Relaxed structures: Fm-3m ZrN(100) on P63/mmc VP(10-10)

2 cells of ZrN(100) on 1 of VP(10-10), with [011] along [1-210]; the film is strained by −3.1% and −4.3% in the plane and +1.2% along its normal. The learned potential PET-MAD placed the film on the substrate, for up to three pairs of terminations. DFT then relaxed up to 6 Å on each side of the interface, with the rest of the substrate held and the rest of the film rigid, and the same atoms of each slab alone.

The interface (12 N, 10 P, 10 V and 12 Zr atoms), relaxed in r2SCAN+rVV10:
44
Lattice="3.1373 0 0 0 6.1953 0 0 0 40.32" pbc="T T F"
P 1.565 1.548 6.773
V 3.133 0.105 7.839
V 3.134 2.99 7.84
P 1.567 4.646 8.521
P 0 1.548 9.604
V 1.567 3.119 10.437
V 1.567 6.171 10.436
P 3.137 4.646 11.339
P 1.569 1.549 12.232
V 0 0 13.138
V 0 3.098 13.138
P 1.569 4.646 14.043
P 0 1.551 14.946
V 1.569 3.085 15.845
V 1.569 0.016 15.857
P 0 4.66 16.712
P 1.569 1.539 17.733
V 0 3.138 18.432
V 0 6.154 18.517
P 1.569 4.6 19.411
Zr 1.569 2.685 21.258
Zr 1.569 5.723 21.776
N 0 1.123 21.852
N 0 4.144 21.999
Zr 0 1.099 24.14
Zr 0 4.17 24.148
N 1.569 5.737 24.085
N 1.569 2.633 24.21
N 0 1.087 26.505
Zr 1.569 2.636 26.505
N 0 4.185 26.505
Zr 1.569 5.734 26.505
Zr 0 1.087 28.823
N 1.569 2.636 28.823
Zr 0 4.185 28.823
N 1.569 5.734 28.823
Zr 1.568 2.634 31.123
Zr 1.568 5.732 31.123
N 0.001 1.086 31.16
N 0.001 4.184 31.16
Zr 0.001 1.087 33.343
Zr 0.001 4.185 33.343
N 1.571 2.637 33.582
N 1.571 5.735 33.582

The strained slab of Fm-3m ZrN(100) alone (12 N and 12 Zr atoms), relaxed in r2SCAN+rVV10:
24
Lattice="3.1373 0 0 0 6.1953 0 0 0 25.6" pbc="T T F"
N 0 1.128 6.901
N 0 4.225 6.901
Zr 1.569 2.677 7.103
Zr 1.569 5.774 7.103
Zr 0 1.128 9.316
N 1.569 2.676 9.324
Zr 0 4.225 9.316
N 1.569 5.774 9.324
N 0 1.128 11.641
Zr 1.568 2.676 11.641
N 0 4.225 11.641
Zr 1.568 5.774 11.641
Zr 0 1.128 13.959
N 1.568 2.676 13.959
Zr 0 4.225 13.959
N 1.568 5.774 13.959
N 0.001 1.126 16.296
Zr 1.567 2.675 16.259
N 0.001 4.224 16.296
Zr 1.567 5.772 16.259
Zr 0 1.127 18.479
Zr 0 4.225 18.479
N 1.571 2.677 18.718
N 1.571 5.775 18.718
